Relaxed point defects in Sc3Ga5O12 (Ia-3d)

Each is one defect in a periodic cell, named by the atoms that it adds and removes. Nearby atoms may have rearranged, and its site needn't be the most stable one. Unless it was free, the lattice is the bulk crystal's, which may come from another functional.

One O vacancy (Ga20O47Sc12), relaxed in HSE06:
79
Lattice="5.9742 5.9742 -5.9742 11.9483 11.9483 0 0 -11.9483 11.9483" pbc="T T T"
Ga 12.044 11.927 -5.838
O 9.23 7.13 -3.672
Ga 13.263 12.024 -3.348
O 16.717 14.246 -3.29
O 10.781 9.629 -3.244
Sc 7.46 5.943 -2.963
Ga 8.947 8.938 -2.969
O 14.539 13.109 -2.423
O 12.24 11.288 -1.889
O 5.684 5.274 -1.758
Sc 5.942 3.002 -1.497
Sc 11.98 8.983 -1.485
O 3.663 3.257 -1.173
O 9.644 8.69 -1.15
O 16.071 11.708 -0.751
O 7.832 6.222 -0.733
Ga 5.964 0.055 -0.042
Sc 2.948 1.497 0.017
Sc 9.012 4.455 -0.002
Ga 8.942 7.469 0.01
Ga 14.925 10.474 -0.039
Ga 11.978 11.945 -0.034
O 5.229 1.827 0.302
O 6.714 4.078 0.255
O 12.662 7.778 0.307
O 11.283 10.125 0.256
O 1.821 -0.28 0.699
O 10.134 6.27 0.7
O 9.711 2.674 1.192
O 15.644 9.284 1.154
Ga 5.982 2.971 1.505
Ga 11.945 8.96 1.499
O 5.669 -0.67 1.78
O 12.204 5.23 1.826
O 8.681 4.789 2.265
O 14.628 7.145 2.265
O 1.162 -2.284 2.721
O 7.161 2.259 2.702
Ga 4.486 0.011 3
Sc 7.496 0.037 3.006
Ga 8.964 2.997 3
Sc 10.329 5.996 2.98
Ga 13.401 5.982 2.977
Ga 14.955 8.938 2.971
O 16.863 8.152 3.161
O 10.767 3.654 3.33
O 3.314 -1.206 3.669
O 9.269 1.166 3.731
O 12.234 6.747 4.147
O 5.715 0.692 4.163
Ga 5.98 -3.021 4.453
Ga 11.949 2.947 4.522
O 2.378 -3.283 4.79
O 8.232 3.255 4.819
O 7.831 -0.277 5.328
O 16.111 6.237 5.273
O 12.64 4.219 5.648
O 6.684 -4.144 5.705
O 5.261 -1.838 5.662
O 11.373 1.814 5.852
Ga 3.011 -4.489 5.99
Ga 9.013 -1.491 6.01
Ga 5.981 -0.017 5.988
Sc 8.943 1.489 6.028
Sc 14.922 4.485 5.985
O 1.813 -5.673 6.684
O 10.197 -0.296 6.763
O 14.168 2.729 7.121
O 8.277 -2.703 7.163
Sc 5.954 -2.993 7.492
Sc 11.935 3.207 7.455
O 5.704 -5.303 7.799
O 3.28 -7.14 8.247
Ga 4.497 -5.987 8.987
Sc 10.416 -0.102 9.046
Ga 14.897 2.981 8.951
O 1.148 -8.175 9.251
O 7.132 -3.704 9.265
O 8.658 -1.159 9.66
